Relaxed surfaces of Zr4SiGe3Ni4 (P-43m)

Miller indices refer to the conventional cell with roughly a = 5.8 Å. A slab's termination, or an adsorbate's site, needn't be the most stable one. Unless it was free, the lattice is the bulk crystal's, which may come from another functional.

A (100) slab (6 Ge, 8 Ni, 2 Si and 8 Zr atoms), relaxed in r2SCAN+rVV10 with the first 10 atoms held:
24
Lattice="5.8249 0 0 0 5.8249 0 0 0 26.6497" pbc="T T F"
Zr 0 0 11.851
Ge 2.912 0 11.851
Ge 0 2.912 11.851
Zr 2.912 2.912 11.851
Ni 1.474 1.474 13.325
Ni 4.351 4.351 13.325
Ge 0 0 14.763
Zr 2.912 0 14.763
Zr 0 2.912 14.763
Si 2.912 2.912 14.763
Ni 4.302 4.302 7.772
Zr 2.802 0.117 8.947
Zr 0.117 2.802 8.947
Ge 5.792 5.792 8.891
Si 2.941 2.941 8.981
Ni 4.361 1.467 10.4
Ni 1.467 4.361 10.4
Ni 4.345 1.481 16.177
Ni 1.481 4.345 16.177
Zr 2.999 2.999 17.648
Zr 5.736 5.736 17.643
Ge 2.906 0.008 17.712
Ge 0.008 2.906 17.712
Ni 1.445 1.445 18.884

A (110) slab (9 Ge, 12 Ni, 3 Si and 12 Zr atoms), relaxed in r2SCAN+rVV10:
36
Lattice="5.8249 0 0 0 8.2376 0 0 0 27.3564" pbc="T T F"
Ge 5.728 6.227 7.509
Ni 1.553 8.129 7.69
Zr 2.784 6.051 7.755
Zr 0.108 4.204 9.472
Si 2.953 0.034 9.569
Ni 4.322 2.046 9.592
Ge 2.976 4.082 9.579
Ni 4.344 6.212 9.641
Zr 0.007 8.215 9.588
Ni 1.459 0.012 11.608
Ge 0.017 2.091 11.562
Zr 2.923 2.065 11.607
Ni 1.453 4.128 11.632
Ge 5.819 6.178 11.628
Zr 2.893 6.193 11.655
Ge 2.908 0.022 13.678
Zr 5.811 0.02 13.678
Ni 4.357 2.099 13.678
Si 2.907 4.117 13.678
Zr 5.824 4.121 13.678
Ni 4.36 6.16 13.678
Ni 1.459 0.012 15.748
Zr 2.923 2.065 15.749
Ni 1.453 4.128 15.724
Zr 2.893 6.193 15.701
Ge 5.819 6.178 15.728
Ge 0.017 2.091 15.794
Ni 4.344 6.212 17.716
Si 2.953 0.034 17.787
Ni 4.322 2.046 17.765
Ge 2.976 4.082 17.777
Zr 0.007 8.215 17.768
Zr 0.108 4.204 17.885
Zr 2.784 6.051 19.601
Ni 1.553 8.129 19.666
Ge 5.728 6.227 19.848

A (100) slab (6 Ge, 8 Ni, 2 Si and 8 Zr atoms), relaxed in r2SCAN+rVV10 with the first 12 atoms held:
24
Lattice="5.8249 0 0 0 5.8249 0 0 0 25.1758" pbc="T T F"
Ni 4.351 1.474 10.377
Ni 1.474 4.351 10.377
Zr 0 0 11.851
Ge 2.912 0 11.851
Ge 0 2.912 11.851
Zr 2.912 2.912 11.851
Ni 1.474 1.474 13.325
Ni 4.351 4.351 13.325
Ge 0 0 14.763
Zr 2.912 0 14.763
Zr 0 2.912 14.763
Si 2.912 2.912 14.763
Ni 1.533 1.533 7.646
Ni 4.292 4.292 7.646
Ge 0 0 8.806
Si 2.912 2.912 8.903
Zr 2.912 0 8.971
Zr 0 2.912 8.971
Ni 4.344 1.481 16.178
Ni 1.481 4.344 16.178
Zr 0 0 17.655
Ge 2.912 0 17.691
Ge 0 2.912 17.691
Zr 2.912 2.912 17.659

A (111) slab (12 Ge, 16 Ni, 4 Si and 16 Zr atoms), relaxed in r2SCAN+rVV10 with the first 24 atoms held:
48
Lattice="8.2376 0 0 4.1188 7.134 0 0 0 26.7705" pbc="T T F"
Si 0 0 10.863
Ge 4.119 0 10.863
Ge 2.059 3.567 10.863
Ge 6.178 3.567 10.863
Ni 2.034 1.175 11.694
Ni 6.203 1.175 11.694
Ni 4.119 4.785 11.694
Ni 8.238 4.756 11.734
Zr 4.119 2.378 12.544
Zr 8.238 2.378 12.544
Zr 6.178 5.945 12.544
Zr 10.297 5.945 12.544
Ge 2.059 1.189 14.226
Ge 6.178 1.189 14.226
Ge 4.119 4.756 14.226
Si 8.238 4.756 14.226
Ni 4.119 2.378 15.097
Ni 8.238 2.407 15.056
Ni 6.203 5.931 15.056
Ni 10.272 5.931 15.056
Zr 0 0 15.907
Zr 4.119 0 15.907
Zr 2.059 3.567 15.907
Zr 6.178 3.567 15.907
Si 4.119 2.378 7.808
Ge 8.238 2.378 7.76
Ge 6.178 5.945 7.76
Ge 10.297 5.945 7.76
Ni 0 0 8.347
Ni 4.119 0.031 8.293
Ni 2.086 3.551 8.293
Ni 6.151 3.551 8.293
Zr 2.058 1.188 9.168
Zr 6.179 1.188 9.168
Zr 4.119 4.757 9.168
Zr 8.238 4.756 9.156
Si 4.119 2.378 17.602
Ge 8.238 2.374 17.596
Ge 6.175 5.947 17.596
Ge 10.3 5.947 17.596
Ni 0 0 18.466
Ni 4.119 0.031 18.455
Ni 2.086 3.552 18.455
Ni 6.151 3.552 18.455
Zr 2.068 1.194 19.224
Zr 6.17 1.194 19.224
Zr 4.119 4.746 19.224
Zr 8.238 4.756 19.203

A (221) slab (18 Ge, 24 Ni, 6 Si and 24 Zr atoms), relaxed in r2SCAN+rVV10 with the first 28 atoms held:
72
Lattice="8.2376 0 0 4.1188 12.3564 0 0 0 26.6497" pbc="T T F"
Zr 4.119 4.119 11.383
Zr 8.238 4.119 11.383
Ge 6.178 10.297 11.383
Ge 10.297 10.297 11.383
Ni 4.119 11.695 11.851
Ni 8.238 11.678 11.898
Zr 2.059 0.686 12.354
Zr 6.178 0.686 12.354
Ge 4.119 6.865 12.354
Si 8.238 6.865 12.354
Ni 6.203 8.221 12.834
Ni 10.272 8.221 12.834
Ge 2.059 3.432 13.325
Ge 6.178 3.432 13.325
Zr 4.119 9.611 13.325
Zr 8.238 9.611 13.325
Ni 4.119 4.814 13.84
Ni 8.238 4.83 13.793
Ge 0 0 14.296
Si 4.119 0 14.296
Zr 2.059 6.178 14.296
Zr 6.178 6.178 14.296
Ni 2.084 1.356 14.775
Ni 6.153 1.356 14.775
Zr 4.119 2.746 15.266
Zr 8.238 2.746 15.266
Ge 6.178 8.924 15.266
Ge 10.297 8.924 15.266
Ge 6.172 11.926 7.779
Ge 10.303 11.926 7.779
Ni 4.119 0.733 8.112
Ni 8.238 0.772 8.171
Zr 2.049 2.248 8.531
Zr 6.189 2.248 8.531
Ge 8.238 8.349 8.725
Si 4.119 8.364 8.777
Ni 6.15 9.606 8.935
Ni 10.325 9.606 8.935
Zr 4.119 11.021 9.429
Zr 8.238 11.014 9.426
Ge 2.064 4.874 9.493
Ge 6.174 4.874 9.493
Ni 4.119 6.198 9.835
Ni 8.238 6.175 9.896
Ge 4.119 1.412 10.417
Si 8.238 1.417 10.415
Zr 6.181 7.524 10.395
Zr 10.294 7.524 10.395
Ni 2.035 2.72 10.903
Ni 6.203 2.72 10.903
Ni 8.238 10.281 15.727
Ni 4.119 10.272 15.79
Zr 6.196 11.667 16.191
Zr 10.279 11.667 16.191
Si 4.119 5.531 16.262
Ge 8.238 5.529 16.261
Ni 6.147 6.884 16.751
Ni 10.328 6.884 16.751
Ge 2.054 2.088 17.213
Ge 6.183 2.088 17.213
Zr 4.119 8.269 17.268
Zr 8.238 8.294 17.264
Ni 8.238 3.45 17.72
Ni 4.119 3.473 17.697
Zr 2.069 4.831 18.129
Zr 6.169 4.831 18.129
Si 4.119 11.226 18.066
Ge 8.238 11.088 18.172
Ni 2.016 0.046 18.548
Ni 6.221 0.046 18.548
Zr 4.119 1.37 19.049
Zr 8.238 1.404 19.113

A (310) slab (18 Ge, 24 Ni, 6 Si and 24 Zr atoms), relaxed in r2SCAN+rVV10 with the first 30 atoms held:
72
Lattice="5.8249 0 0 0 18.4198 0 0 0 26.0519" pbc="T T F"
Ni 4.351 3.706 11.195
Ge 0 8.289 11.184
Zr 2.912 8.289 11.184
Ni 4.351 12.871 11.173
Ge 0 17.499 11.184
Zr 2.912 17.499 11.184
Ni 1.474 0.91 12.127
Zr 0 5.526 12.105
Si 2.912 5.526 12.105
Ni 1.474 10.142 12.083
Zr 0 14.736 12.105
Ge 2.912 14.736 12.105
Ge 0 2.763 13.026
Zr 2.912 2.763 13.026
Ni 4.351 7.346 13.015
Ge 0 11.973 13.026
Zr 2.912 11.973 13.026
Ni 4.351 16.6 13.037
Zr 0 0 13.947
Si 2.912 0 13.947
Ni 1.474 4.616 13.925
Zr 0 9.21 13.947
Ge 2.912 9.21 13.947
Ni 1.474 13.804 13.969
Ni 4.351 1.82 14.857
Ge 0 6.447 14.868
Zr 2.912 6.447 14.868
Ni 4.351 11.074 14.879
Ge 0 15.657 14.868
Zr 2.912 15.657 14.868
Ge 5.79 0.903 7.528
Zr 2.745 0.667 7.595
Ni 4.364 14.898 7.679
Ge 2.881 7.361 8.438
Zr 0.139 16.688 8.412
Ni 1.456 2.704 8.474
Zr 5.713 7.166 8.523
Si 2.977 16.552 8.471
Ni 1.578 11.93 8.579
Ge 0.039 13.806 9.223
Ge 0.077 4.569 9.319
Zr 3.018 4.703 9.319
Ni 4.33 9.18 9.407
Zr 2.947 13.807 9.376
Ni 4.338 18.394 9.365
Ge 2.943 1.876 10.218
Si 2.963 11.011 10.237
Zr 0.025 1.854 10.262
Ni 1.462 6.424 10.327
Zr 0.011 11.066 10.271
Ni 1.482 15.66 10.258
Ni 1.492 17.521 15.738
Zr 0.038 3.659 15.771
Ni 1.458 8.29 15.786
Zr 0.003 12.884 15.793
Si 2.924 12.894 15.821
Ge 2.978 3.713 15.87
Zr 3.032 0.855 16.716
Ni 4.381 5.604 16.668
Zr 2.923 10.138 16.687
Ni 4.328 14.725 16.655
Ge 0.059 0.906 16.773
Ge 0.049 10.162 16.782
Ni 1.514 2.702 17.491
Zr 0.14 7.372 17.608
Si 3.055 7.388 17.568
Ni 1.48 12.082 17.556
Zr 0.012 16.596 17.598
Ge 2.933 16.626 17.617
Ni 4.377 9.097 18.378
Ge 5.809 13.937 18.501
Zr 2.778 14.054 18.456

A (110) slab (18 Ge, 24 Ni, 6 Si and 24 Zr atoms), relaxed in r2SCAN+rVV10:
72
Lattice="8.2376 0 0 0 11.6497 0 0 0 27.4065" pbc="T T F"
Zr 2.062 8.629 7.557
Zr 6.176 8.629 7.557
Ni 0 10.135 7.71
Ni 4.119 10.066 7.733
Ge 2.06 11.362 7.786
Ge 6.178 11.362 7.786
Ni 2.111 1.555 9.515
Ni 6.127 1.555 9.515
Zr 4.119 5.782 9.53
Zr 4.119 0.033 9.608
Zr 0 0.102 9.624
Ge 0 2.932 9.566
Zr 0 5.753 9.553
Ni 2.096 7.274 9.58
Ni 6.141 7.274 9.58
Ge 0 8.696 9.601
Si 4.119 8.678 9.588
Si 4.119 2.797 9.756
Zr 2.028 2.973 11.637
Zr 6.21 2.973 11.637
Ni 4.119 4.408 11.588
Ge 2.063 5.871 11.617
Ge 6.175 5.871 11.617
Zr 2.063 8.783 11.633
Zr 6.175 8.783 11.633
Ge 2.064 0.05 11.669
Ge 6.174 0.05 11.669
Ni 0 4.439 11.673
Ni 0 10.228 11.685
Ni 4.119 10.221 11.655
Zr 0 0.074 13.705
Zr 4.119 0.058 13.723
Ni 2.036 1.529 13.701
Ni 6.201 1.529 13.701
Si 0 2.976 13.717
Ge 4.119 2.963 13.691
Zr 0 5.899 13.702
Zr 4.119 5.883 13.683
Ni 2.036 7.354 13.705
Ni 6.201 7.354 13.705
Si 0 8.801 13.689
Ge 4.119 8.788 13.715
Ni 0 4.403 15.722
Ge 2.064 5.875 15.738
Ge 6.174 5.875 15.738
Ni 0 10.264 15.734
Ge 2.063 0.046 15.789
Ge 6.175 0.046 15.789
Zr 2.063 2.958 15.773
Zr 6.175 2.958 15.773
Ni 4.119 4.396 15.752
Zr 2.028 8.798 15.77
Zr 6.21 8.798 15.77
Ni 4.119 10.233 15.818
Si 4.119 8.622 17.651
Ni 2.096 1.449 17.827
Ni 6.141 1.449 17.827
Ge 0 2.871 17.806
Si 4.119 2.853 17.818
Zr 0 5.926 17.782
Zr 4.119 5.857 17.799
Ge 0 8.757 17.841
Ni 2.111 7.38 17.891
Ni 6.127 7.38 17.891
Zr 0 11.577 17.853
Zr 4.119 11.606 17.877
Ge 2.06 5.537 19.621
Ge 6.178 5.537 19.621
Ni 4.119 4.242 19.674
Ni 0 4.31 19.697
Zr 2.062 2.804 19.85
Zr 6.176 2.804 19.85
